Relaxed structures from a DFT study of an O vacancy holding one H in amorphous InGaZnO4

They can include metastable forms and reference structures, such as a clean host or a free molecule. Learned potentials proposed many of the starting structures, and made any amorphous part.

A periodic cell (Ga24HIn24O95Zn24, charge -1), relaxed in HSE06:
168
Lattice="12.9342 0 0 0 12.9342 0 0 0 12.9342" pbc="T T T"
O 11.521 8.619 0.102
O 0.424 11.328 0.053
O 11.989 3.237 0.195
In 10.142 11.809 0.247
O 1.89 4.49 0.27
In 7.74 8.725 0.279
O 5.292 11.391 0.612
In 10.197 4.127 0.694
Zn 3.746 3.825 0.808
O 8.248 5.277 0.839
O 10.951 6.082 0.831
O 0.969 7.087 0.938
O 8.785 2.579 0.985
Zn 7.079 3.664 1.086
O 2.707 9.619 1.167
O 10.903 0.33 1.448
Zn 7.105 11.423 1.353
Ga 1.56 11.037 1.499
Zn 2.055 1.41 1.617
Zn 12.076 1.9 1.587
O 4.562 7.532 1.557
O 2.676 12.501 1.719
O 9.083 8.103 1.819
Ga 10.781 8.869 1.787
In 4.672 9.831 1.859
Zn 12.468 6.337 2.003
O 6.71 9.505 2.014
In 2.492 7.712 2.074
Ga 8.743 6.349 2.245
O 10.388 10.617 2.214
O 5.593 4.024 2.277
O 7.878 12.804 2.285
O 3.017 2.884 2.499
In 9.338 1.313 2.727
O 10.698 2.987 2.724
O 0.383 0.945 2.762
O 0.333 10.782 2.833
In 5.182 5.966 2.927
Zn 11.892 12.207 2.864
O 5.273 0.673 3.03
O 11.8 7.978 3.067
O 12.919 4.928 3.201
O 2.997 5.963 3.2
O 7.158 6.628 3.25
Ga 3.751 12.637 3.192
Zn 4.882 2.546 3.308
In 1.849 4.204 3.623
O 4.168 10.9 3.61
O 9.665 5.808 3.741
Zn 7.314 8.656 3.704
O 2.461 8.7 3.929
Ga 6.841 12.898 3.906
O 10.404 12.864 4.129
In 0.33 9.219 4.245
O 7.806 1.492 4.33
In 11.318 4.183 4.301
In 9.584 10.874 4.415
O 7.446 11.149 4.436
Ga 0.934 1.044 4.498
O 2.789 0.578 4.565
O 0.845 2.825 4.911
Zn 7.799 5.702 4.93
In 10.665 7.473 4.876
O 8.941 8.733 4.93
Ga 2.887 10.33 4.936
O 5.211 5.911 5.013
Zn 2.5 6.85 5.004
O 5.905 8.84 5.055
O 0.605 7.337 5.231
O 11.448 9.72 5.156
O 5.107 2.797 5.292
O 12.854 0.059 5.637
O 2.68 4.64 5.639
O 5.746 12.613 5.622
Ga 6.054 10.648 5.728
O 11.19 5.644 5.843
O 10.994 2.785 5.87
O 8.158 4.126 5.945
Ga 4.5 4.501 5.915
In 7.139 2.293 6.088
In 10.844 0.614 6.154
In 4.136 0.866 6.18
Ga 5.349 7.516 6.241
O 4.209 10.327 6.317
Zn 0.99 11.529 6.356
O 7.184 6.756 6.457
O 9.964 11.505 6.458
O 3.51 7.35 6.563
In 1.398 3.344 6.838
Zn 8.082 8.474 6.758
H 1.678 9.399 6.755
Ga 9.685 3.615 6.874
In 12.807 6.511 6.937
Ga 11.211 9.935 7.028
O 11.108 7.965 7.131
O 8.904 1.886 7.189
O 7.122 10.128 7.25
O 2.687 12.427 7.37
O 3.238 2.344 7.482
O 5.315 4.574 7.592
Ga 2.382 8.336 7.655
O 5.827 1.608 7.767
O 12.653 10.843 7.756
Zn 8.597 11.26 7.825
O 0.41 4.763 7.879
Ga 3.623 10.963 7.95
O 0.609 1.818 8.005
O 5.563 7.755 8.224
Zn 10.215 6.637 8.322
Ga 4.76 3.015 8.362
O 9.874 4.719 8.384
In 6.865 6.125 8.449
O 1.064 7.355 8.438
O 10.942 0.547 8.468
Zn 2.122 0.862 8.616
O 8.546 7.587 8.586
O 10.175 10.225 8.713
Zn 6.075 0.077 8.908
O 3.134 9.463 8.948
O 5.109 11.4 8.882
Zn 9.104 1.225 9
O 7.964 12.592 9.089
In 5.914 9.477 9.245
Ga 12.271 1.626 9.272
In 11.626 11.631 9.43
Zn 0.378 4.56 9.767
O 11.792 3.223 9.997
Zn 0.098 7.623 10.045
O 4.541 3.172 10.13
Ga 10.091 3.957 10.095
In 9.429 8.815 10.08
O 11.088 7.416 10.209
O 12.895 0.133 10.251
O 2.838 0.764 10.349
O 8.963 2.57 10.318
O 7.045 5.26 10.258
O 7.668 9.904 10.254
O 1.515 3.295 10.759
Ga 3.106 2.434 11.02
O 0.738 9.193 10.979
O 0.357 5.977 11.133
In 2.817 9.256 11.072
In 7.822 11.776 11.06
Zn 5.815 4.169 11.243
O 4.925 9.604 11.169
O 5.882 12.711 11.189
O 11.062 10.855 11.386
O 9.932 5.091 11.533
O 2.899 11.291 11.648
In 1.437 12.772 11.689
Zn 7.968 6.035 11.788
Ga 4.72 11.349 11.797
O 9.139 0.146 11.862
O 3.1 7.287 11.933
O 9.09 7.736 11.874
Zn 8.491 1.936 12.083
Ga 10.774 6.85 12.055
Ga 12.485 9.909 12.156
Zn 5.445 1.302 12.277
O 6.669 2.735 12.316
O 6.487 7.369 12.341
Ga 0.714 3.251 12.431
Ga 1.631 6.154 12.421
O 3.796 2.124 12.705
O 4.804 5.071 12.673
Ga 4.785 6.887 12.677
O 1.066 1.481 12.913
O 8.317 10.699 12.883

A periodic cell (Ga24HIn24O95Zn24, charge +1), relaxed in r2SCAN:
168
Lattice="12.9342 0 0 0 12.9342 0 0 0 12.9342" pbc="T T T"
O 1.083 1.411 0.048
O 1.976 4.407 0.111
O 11.543 8.491 0.102
O 11.998 3.184 0.163
In 7.731 8.716 0.249
O 0.392 11.247 0.17
O 5.319 11.264 0.293
In 10.14 11.8 0.284
In 10.189 4.065 0.642
O 8.2 5.241 0.767
O 8.77 2.533 0.933
Zn 3.806 3.812 0.875
O 10.858 6.04 0.917
O 0.967 6.943 0.933
Zn 7.064 3.611 1.054
O 2.595 9.536 1.171
Zn 7.037 11.412 1.23
O 10.951 0.32 1.463
O 4.518 7.507 1.502
In 4.634 9.76 1.549
Zn 2.148 1.343 1.639
Zn 12.134 1.882 1.596
Ga 1.524 10.966 1.629
O 2.718 12.404 1.717
O 9.065 8.102 1.813
Ga 10.796 8.816 1.795
O 6.684 9.53 1.928
Zn 12.44 6.311 2.048
In 2.439 7.647 2.11
O 7.888 12.784 2.123
Ga 8.808 6.305 2.158
O 10.477 10.602 2.189
O 5.598 3.944 2.277
O 3.035 2.833 2.535
In 9.368 1.326 2.655
O 10.722 2.991 2.678
O 0.414 0.9 2.764
In 5.223 5.933 2.878
Zn 11.915 12.155 2.884
O 11.799 7.929 3.053
O 0.479 10.846 3.131
O 5.21 0.576 3.172
O -0.001 4.877 3.236
O 3.045 5.899 3.217
O 7.195 6.57 3.181
Ga 3.722 12.436 3.247
Zn 4.894 2.488 3.315
O 4.373 10.742 3.413
Zn 7.316 8.613 3.549
Ga 6.912 0.016 3.714
In 1.863 4.147 3.657
O 9.652 5.767 3.733
O 2.58 8.662 3.963
O 10.345 12.855 4.091
O 7.805 1.546 4.214
In 11.225 4.258 4.259
In 9.592 10.859 4.352
Ga 0.931 0.94 4.496
O 7.39 11.302 4.479
O 2.737 0.311 4.622
O 8.886 8.843 4.715
In 0.613 9.429 4.725
Ga 4.055 9.447 4.743
In 10.671 7.585 4.817
O 5.722 8.626 4.76
Zn 7.86 5.586 4.862
O 1.052 2.697 4.996
O 5.328 5.785 5.012
Zn 2.482 6.707 5.037
O 0.644 7.26 5.172
O 11.477 9.754 5.177
O 5.037 2.719 5.318
O 12.712 0.07 5.623
O 2.707 4.707 5.712
O 11.01 2.88 5.857
Ga 4.537 4.432 5.931
O 11.142 5.744 5.874
O 5.946 0.018 5.997
O 8.05 4.022 5.979
Ga 6.277 11.08 5.959
In 10.686 0.685 6.087
In 7.106 2.083 6.118
Ga 5.613 7.355 6.12
In 4.059 0.902 6.157
O 3.679 7.728 6.223
O 4.44 10.582 6.163
O 7.413 6.769 6.383
O 9.92 11.518 6.458
Zn 8.4 8.44 6.744
In 12.855 6.36 6.847
In 1.468 3.274 6.915
Ga 9.624 3.601 6.855
O 10.462 8.167 7.003
Ga 11.063 10.03 7.016
O 9 1.758 7.11
H 3.495 7.858 7.164
O 7.249 10.066 7.198
Zn 0.685 12.449 7.17
Ga 1.099 9.451 7.441
O 2.689 12.53 7.42
O 3.316 2.366 7.595
O 5.295 4.661 7.621
Ga 3.631 10.984 7.804
O 12.662 10.832 7.908
Zn 8.637 11.284 7.907
O 0.706 1.541 7.996
O 6.018 1.809 8.031
O 0.675 4.816 7.962
O 5.537 7.67 8.052
O 0.395 7.887 8.147
O 9.797 4.74 8.349
Zn 10.127 6.671 8.31
In 6.907 6.06 8.431
O 10.992 0.492 8.523
Ga 4.838 3.117 8.491
O 2.596 9.681 8.581
O 8.413 7.569 8.741
O 5.154 11.35 8.716
Zn 2.389 0.976 8.819
O 10.166 10.271 8.79
Zn 6.039 0.117 8.913
Zn 9.139 1.202 8.994
In 6.068 9.395 9.058
O 7.95 12.606 9.078
Ga 12.332 1.566 9.32
In 11.529 11.635 9.648
O 11.787 3.223 9.82
Zn 0.368 4.51 9.828
Ga 10.082 3.962 10.049
Zn 12.913 7.603 9.99
In 9.413 8.808 10.148
O 4.416 3.349 10.219
O 11.002 7.349 10.184
O 0.002 0.091 10.333
O 8.968 2.564 10.277
O 7.055 5.187 10.266
O 7.649 9.913 10.266
O 2.997 0.734 10.538
O 1.413 3.075 10.699
In 2.723 9.176 10.784
O 4.797 9.532 10.78
O 0.654 9.178 10.9
O 0.407 6.004 11.039
O 5.841 12.704 11.027
In 7.816 11.798 11.059
Ga 3.103 2.471 11.153
Zn 5.836 4.147 11.304
O 10.007 5.042 11.531
O 11.04 10.751 11.496
O 2.848 11.162 11.527
Ga 4.676 11.277 11.486
O 9.227 0.138 11.789
Zn 7.902 6.028 11.782
O 3.084 7.263 11.822
In 1.474 12.688 11.784
O 9.067 7.675 11.91
Zn 8.483 1.9 12.026
Ga 10.745 6.802 12.09
Zn 5.397 1.218 12.221
O 6.427 7.433 12.236
Ga 12.51 9.823 12.221
O 6.648 2.638 12.287
Ga 0.721 3.159 12.434
Ga 1.66 6.117 12.371
Ga 4.753 6.876 12.613
O 4.861 5.065 12.749
O 3.822 2.092 12.816
O 8.341 10.696 12.849

A periodic cell (Ga24HIn24O95Zn24, charge +1), relaxed in HSE06:
168
Lattice="12.9342 0 0 0 12.9342 0 0 0 12.9342" pbc="T T T"
O 1.106 1.409 0.034
O 1.959 4.415 0.108
O 11.535 8.513 0.1
O 11.999 3.17 0.167
O 0.426 11.239 0.18
In 7.739 8.706 0.256
O 5.32 11.247 0.302
In 10.126 11.798 0.278
In 10.199 4.074 0.628
O 8.214 5.246 0.776
O 8.786 2.549 0.928
Zn 3.785 3.809 0.862
O 10.899 6.025 0.873
O 0.995 6.944 0.943
Zn 7.07 3.621 1.046
O 2.62 9.539 1.201
Zn 7.051 11.398 1.225
O 10.93 0.307 1.467
O 4.524 7.503 1.518
Zn 12.104 1.879 1.61
In 4.65 9.755 1.561
Ga 1.538 10.96 1.645
Zn 2.125 1.336 1.652
O 2.717 12.406 1.744
O 9.063 8.073 1.795
Ga 10.784 8.809 1.792
O 6.692 9.523 1.928
Zn 12.45 6.311 2.04
In 2.454 7.652 2.118
O 7.866 12.803 2.113
Ga 8.777 6.296 2.185
O 10.46 10.593 2.188
O 5.598 3.95 2.278
O 3.018 2.842 2.538
In 9.359 1.329 2.646
O 10.708 2.988 2.687
O 0.401 0.902 2.769
In 5.214 5.923 2.886
Zn 11.902 12.133 2.873
O 11.759 7.903 3.044
O 0.484 10.832 3.139
O 5.206 0.582 3.212
O 3.042 5.898 3.214
O 7.176 6.562 3.194
Zn 4.879 2.499 3.316
O 12.928 4.872 3.251
Ga 3.728 12.434 3.258
O 4.386 10.746 3.409
Zn 7.307 8.604 3.553
Ga 6.917 0.025 3.707
In 1.855 4.152 3.662
O 9.631 5.754 3.746
O 2.598 8.669 3.965
O 10.325 12.84 4.091
O 7.809 1.543 4.223
In 11.208 4.274 4.253
In 9.588 10.857 4.371
Ga 0.925 0.944 4.494
O 7.385 11.331 4.502
O 2.731 0.308 4.624
O 8.892 8.852 4.697
Ga 4.069 9.455 4.734
In 10.683 7.609 4.822
O 5.717 8.618 4.764
In 0.645 9.458 4.762
Zn 7.854 5.576 4.885
O 1.075 2.691 5
O 5.31 5.784 5.012
Zn 2.501 6.715 5.029
O 0.67 7.284 5.17
O 11.492 9.742 5.186
O 5.034 2.723 5.324
O 12.699 0.095 5.626
O 2.705 4.7 5.703
O 10.986 2.888 5.828
Ga 4.529 4.433 5.935
O 11.172 5.786 5.86
O 5.927 0.032 6.046
O 8.04 4.003 5.998
Ga 6.272 11.105 5.977
In 10.675 0.686 6.061
In 4.048 0.91 6.138
In 7.104 2.075 6.122
Ga 5.601 7.353 6.12
O 3.682 7.717 6.24
O 4.441 10.583 6.153
O 7.388 6.763 6.395
O 9.929 11.51 6.466
Zn 8.38 8.438 6.732
In 12.898 6.357 6.822
In 1.484 3.264 6.911
Ga 9.616 3.575 6.857
O 10.42 8.185 6.999
Ga 11.062 10.025 7.021
O 9.012 1.733 7.094
H 3.5 7.843 7.177
O 7.249 10.075 7.193
Zn 0.67 12.45 7.165
O 2.679 12.526 7.405
Ga 1.091 9.45 7.455
O 3.329 2.355 7.583
O 5.27 4.673 7.626
Ga 3.622 10.987 7.786
O 0.689 4.81 7.933
O 12.657 10.83 7.912
Zn 8.649 11.264 7.927
O 0.712 1.55 7.997
O 6.054 1.835 8.044
O 5.536 7.698 8.057
O 0.368 7.888 8.134
O 9.839 4.71 8.335
Zn 10.113 6.646 8.27
O 11.003 0.487 8.544
Ga 4.846 3.115 8.482
In 6.86 6.084 8.451
O 2.593 9.689 8.579
O 8.41 7.529 8.736
O 5.151 11.358 8.681
Zn 2.392 0.965 8.808
O 10.181 10.263 8.814
Zn 6.054 0.118 8.894
Zn 9.146 1.192 8.988
In 6.05 9.424 9.05
O 7.957 12.6 9.083
Ga 12.343 1.563 9.324
In 11.537 11.637 9.651
O 11.814 3.221 9.828
Zn 0.407 4.505 9.809
Ga 10.109 3.954 10.045
Zn 12.908 7.612 9.991
In 9.391 8.773 10.113
O 4.409 3.326 10.204
O 10.999 7.349 10.193
O 7.659 9.918 10.22
O 0.023 0.082 10.319
O 9.004 2.555 10.273
O 7.017 5.209 10.269
O 2.987 0.725 10.532
O 1.422 3.073 10.709
In 2.725 9.187 10.786
O 4.79 9.555 10.762
O 0.664 9.176 10.914
O 0.464 6.012 11.002
O 5.841 12.687 11.033
Ga 3.101 2.454 11.147
In 7.807 11.781 11.052
Zn 5.806 4.148 11.299
O 9.993 5.039 11.518
O 11.082 10.812 11.519
O 2.846 11.163 11.535
Ga 4.67 11.278 11.506
O 9.177 0.123 11.817
Zn 7.898 6.032 11.778
O 3.095 7.283 11.833
In 1.472 12.684 11.781
O 9.058 7.684 11.894
Zn 8.489 1.91 12.02
Ga 10.728 6.808 12.081
Zn 5.417 1.23 12.206
Ga 12.518 9.835 12.23
O 6.656 2.654 12.281
O 6.423 7.444 12.258
Ga 0.722 3.155 12.437
Ga 1.669 6.128 12.367
Ga 4.755 6.88 12.627
O 4.848 5.074 12.75
O 3.837 2.098 12.798
O 8.338 10.676 12.835

A periodic cell (Ga24HIn24O95Zn24, charge +1), relaxed in r2SCAN:
168
Lattice="12.9342 0 0 0 12.9342 0 0 0 12.9342" pbc="T T T"
O 1.058 1.408 0.044
O 11.536 8.534 0.141
O 0.383 11.292 0.104
O 12.025 3.237 0.187
O 1.94 4.439 0.257
In 7.74 8.727 0.286
In 10.141 11.82 0.306
O 5.346 11.327 0.358
In 10.205 4.089 0.679
Zn 3.794 3.778 0.831
O 8.221 5.25 0.837
O 8.808 2.537 0.948
O 10.901 6.062 0.925
O 0.952 7.014 0.913
O 2.639 9.548 1.048
Zn 7.103 3.596 1.089
Zn 7.064 11.443 1.279
O 10.955 0.349 1.469
O 4.556 7.522 1.526
Ga 1.565 10.986 1.513
Zn 2.168 1.309 1.607
Zn 12.159 1.894 1.571
In 4.648 9.804 1.591
O 2.752 12.394 1.73
Ga 10.809 8.836 1.827
O 9.099 8.103 1.868
Zn 12.477 6.307 2.015
O 6.693 9.535 1.951
In 2.474 7.667 2.053
Ga 8.77 6.323 2.231
O 7.953 12.766 2.194
O 5.637 3.924 2.298
O 10.478 10.607 2.25
O 3.071 2.798 2.501
In 9.384 1.339 2.697
O 10.754 3.016 2.693
O 0.442 0.955 2.778
In 5.247 5.903 2.844
Zn 11.942 12.259 2.886
O 0.436 10.916 2.966
O 5.25 0.53 3.052
O 3.056 5.875 3.128
O 11.891 7.986 3.124
O 7.173 6.627 3.244
Zn 4.925 2.426 3.285
O 0.047 5.002 3.314
Ga 3.75 12.423 3.27
O 4.329 10.697 3.486
In 1.871 4.109 3.572
Zn 7.303 8.691 3.613
O 9.649 5.788 3.785
O 2.378 8.814 3.805
Ga 6.904 12.915 3.795
O 10.428 12.896 4.146
O 7.822 1.546 4.197
In 11.291 4.231 4.283
In 0.38 9.319 4.288
In 9.609 10.894 4.353
O 7.467 11.213 4.412
Ga 0.983 0.994 4.513
O 2.787 0.369 4.618
In 10.563 7.561 4.845
O 8.89 8.85 4.774
Zn 7.787 5.63 4.928
Ga 3.879 9.413 4.85
O 0.952 2.772 4.956
O 5.266 5.855 5.013
Zn 2.85 6.502 5
O 5.828 8.92 4.952
O 11.508 9.675 5.24
O 5.124 2.678 5.276
O 0.974 7.319 5.46
O 2.808 4.609 5.632
O 12.852 0.029 5.656
O 5.985 12.813 5.741
O 11.293 5.791 5.784
Ga 6.231 10.807 5.79
O 11.012 2.885 5.895
Ga 4.648 4.374 5.898
O 8.05 4.04 5.983
H 1.571 7.886 5.989
O 3.652 7.9 5.988
In 7.13 2.066 6.078
In 10.809 0.655 6.17
In 4.155 0.806 6.204
Ga 5.496 7.492 6.198
O 4.345 10.636 6.207
O 7.304 6.806 6.429
O 9.948 11.481 6.459
Zn 0.97 11.669 6.518
Zn 8.345 8.435 6.822
In 1.501 3.326 6.873
Ga 9.602 3.576 6.876
In 12.797 6.369 6.985
O 8.971 1.763 7.122
O 10.431 8.103 7.056
Ga 11.023 9.96 7.078
O 7.208 10.053 7.235
O 2.682 12.483 7.363
O 3.298 2.334 7.52
O 5.352 4.567 7.608
Ga 1.113 9.5 7.702
Zn 8.576 11.308 7.845
O 5.882 1.622 7.875
Ga 3.621 10.963 7.881
O 0.634 1.807 8.012
O 0.783 4.88 7.991
O 12.556 10.733 7.967
O 5.466 7.672 8.128
O 0.374 7.905 8.22
Ga 4.81 3.017 8.429
O 9.841 4.737 8.352
Zn 10.075 6.672 8.43
O 10.948 0.529 8.479
In 6.831 6.071 8.461
Zn 2.171 0.899 8.667
O 8.369 7.568 8.807
O 2.575 9.769 8.817
O 10.067 10.287 8.81
O 5.113 11.312 8.849
Zn 6.019 0.061 8.975
Zn 9.098 1.21 9.001
In 6.021 9.378 9.145
O 7.94 12.597 9.094
Ga 12.283 1.614 9.277
In 11.485 11.666 9.611
Zn 0.395 4.483 9.821
O 11.777 3.249 9.904
Ga 10.072 3.972 10.079
Zn 12.925 7.581 10.073
O 4.511 3.226 10.182
O 10.995 7.367 10.223
In 9.386 8.843 10.195
O 12.861 0.141 10.307
O 8.94 2.58 10.28
O 7.048 5.19 10.286
O 2.896 0.71 10.378
O 7.595 9.891 10.367
O 1.489 3.168 10.765
O 4.811 9.518 10.938
O 0.659 9.156 10.962
In 2.731 9.209 10.966
Ga 3.129 2.393 11.052
O 0.401 5.97 11.075
In 7.829 11.793 11.082
O 5.857 12.722 11.067
Zn 5.847 4.116 11.305
O 11.004 10.762 11.476
Ga 4.696 11.296 11.547
O 9.958 5.063 11.557
O 2.868 11.229 11.621
In 1.439 12.727 11.705
O 9.234 0.148 11.797
Zn 7.917 6.025 11.801
O 3.092 7.237 11.881
Zn 8.498 1.908 12.045
O 9.073 7.694 11.952
Ga 10.74 6.817 12.116
Ga 12.474 9.856 12.211
Zn 5.422 1.212 12.294
O 6.662 2.638 12.333
O 6.46 7.396 12.296
Ga 1.655 6.103 12.4
Ga 0.758 3.179 12.465
Ga 4.773 6.863 12.635
O 3.79 2.058 12.753
O 4.863 5.044 12.75
O 8.361 10.706 12.892

A periodic cell (Ga24HIn24O95Zn24, charge +1), relaxed in HSE06:
168
Lattice="12.9342 0 0 0 12.9342 0 0 0 12.9342" pbc="T T T"
O 1.078 1.407 0.033
O 11.528 8.558 0.144
O 0.416 11.284 0.109
O 12.018 3.22 0.193
O 1.922 4.448 0.232
In 7.754 8.719 0.306
In 10.131 11.823 0.293
O 5.35 11.3 0.37
In 10.21 4.098 0.67
Zn 3.761 3.782 0.816
O 8.819 2.552 0.944
O 8.239 5.258 0.853
O 10.937 6.051 0.889
O 0.981 7.011 0.921
Zn 7.108 3.608 1.083
O 2.662 9.552 1.083
Zn 7.08 11.428 1.285
O 10.927 0.338 1.476
O 4.558 7.517 1.548
Ga 1.576 10.982 1.526
Zn 2.138 1.305 1.625
Zn 12.12 1.897 1.595
In 4.662 9.797 1.611
Ga 10.808 8.841 1.832
O 2.744 12.399 1.753
O 9.111 8.079 1.857
Zn 12.49 6.311 2.01
O 6.702 9.525 1.959
In 2.485 7.67 2.063
O 7.919 12.791 2.196
O 5.647 3.932 2.31
Ga 8.753 6.32 2.259
O 10.456 10.604 2.262
O 3.051 2.812 2.501
In 9.365 1.341 2.693
O 10.727 3.02 2.707
O 0.421 0.961 2.786
In 5.243 5.893 2.85
Zn 11.922 12.246 2.884
O 0.428 10.906 2.964
O 5.237 0.537 3.086
O 3.055 5.87 3.124
O 11.89 7.989 3.123
Zn 4.91 2.439 3.285
O 0.037 4.976 3.302
O 7.161 6.615 3.262
Ga 3.749 12.419 3.278
O 4.329 10.697 3.487
In 1.865 4.115 3.584
Zn 7.293 8.681 3.626
O 9.646 5.799 3.808
O 2.375 8.823 3.804
Ga 6.897 12.928 3.804
O 7.825 1.543 4.215
O 10.407 12.886 4.155
In 11.276 4.249 4.28
In 0.384 9.32 4.285
In 9.591 10.896 4.365
O 7.46 11.234 4.429
Ga 0.973 0.998 4.513
O 2.776 0.366 4.618
O 8.902 8.857 4.751
In 10.578 7.582 4.855
Ga 3.872 9.419 4.851
O 0.982 2.767 4.966
Zn 7.797 5.627 4.952
O 5.23 5.865 5.015
Zn 2.895 6.484 5.001
O 5.822 8.925 4.959
O 5.132 2.682 5.282
O 11.529 9.642 5.257
O 1.016 7.313 5.443
O 2.816 4.595 5.633
O 12.838 0.046 5.658
O 11.338 5.829 5.772
Ga 6.223 10.816 5.797
O 5.97 12.82 5.764
O 11.002 2.895 5.873
Ga 4.652 4.371 5.904
H 1.627 7.883 5.943
O 8.05 4.028 6.001
O 3.648 7.91 5.988
In 7.135 2.064 6.086
In 10.801 0.653 6.161
In 4.147 0.806 6.183
Ga 5.486 7.505 6.201
O 4.34 10.637 6.197
O 7.276 6.803 6.438
O 9.955 11.461 6.463
Zn 0.956 11.675 6.51
Zn 8.328 8.431 6.815
In 1.53 3.303 6.875
Ga 9.605 3.561 6.879
In 12.873 6.345 6.95
O 8.989 1.746 7.108
O 10.373 8.119 7.053
Ga 11.022 9.948 7.085
O 7.208 10.056 7.228
O 2.68 12.481 7.349
O 3.326 2.315 7.508
O 5.338 4.576 7.614
Ga 1.104 9.481 7.679
O 5.932 1.648 7.895
Ga 3.605 10.96 7.863
Zn 8.588 11.287 7.864
O 0.655 1.813 8.023
O 0.82 4.863 7.97
O 12.554 10.72 7.968
O 5.461 7.699 8.13
O 0.337 7.899 8.192
O 9.875 4.717 8.345
Ga 4.826 3.013 8.425
Zn 10.066 6.657 8.409
O 10.965 0.523 8.479
In 6.788 6.091 8.478
Zn 2.181 0.88 8.665
O 8.357 7.53 8.81
O 2.565 9.762 8.796
O 10.082 10.278 8.836
O 5.107 11.318 8.805
Zn 6.032 0.054 8.961
Zn 9.107 1.2 8.994
In 6.002 9.407 9.135
O 7.949 12.589 9.101
Ga 12.298 1.608 9.276
In 11.504 11.66 9.604
Zn 0.428 4.479 9.807
O 11.798 3.245 9.899
Ga 10.098 3.965 10.077
Zn 12.912 7.596 10.062
O 4.494 3.219 10.169
O 10.984 7.37 10.23
In 9.355 8.811 10.165
O 12.879 0.13 10.294
O 8.975 2.572 10.274
O 7.002 5.218 10.293
O 7.597 9.899 10.324
O 2.886 0.705 10.384
O 1.484 3.157 10.772
In 2.729 9.218 10.942
O 4.8 9.537 10.912
Ga 3.118 2.385 11.049
O 0.45 5.985 11.033
O 0.664 9.154 10.971
In 7.817 11.779 11.08
O 5.852 12.701 11.074
Zn 5.808 4.124 11.303
O 9.948 5.061 11.548
O 11.046 10.824 11.496
O 2.863 11.225 11.618
Ga 4.687 11.291 11.574
In 1.437 12.723 11.706
O 9.18 0.138 11.826
Zn 7.905 6.036 11.798
O 3.103 7.26 11.884
O 9.062 7.704 11.941
Zn 8.5 1.922 12.039
Ga 10.72 6.824 12.11
Ga 12.483 9.867 12.217
Zn 5.436 1.23 12.268
O 6.666 2.658 12.323
O 6.457 7.412 12.329
Ga 1.662 6.119 12.387
Ga 0.749 3.172 12.467
Ga 4.771 6.874 12.65
O 3.805 2.071 12.734
O 4.851 5.059 12.763
O 8.362 10.69 12.884
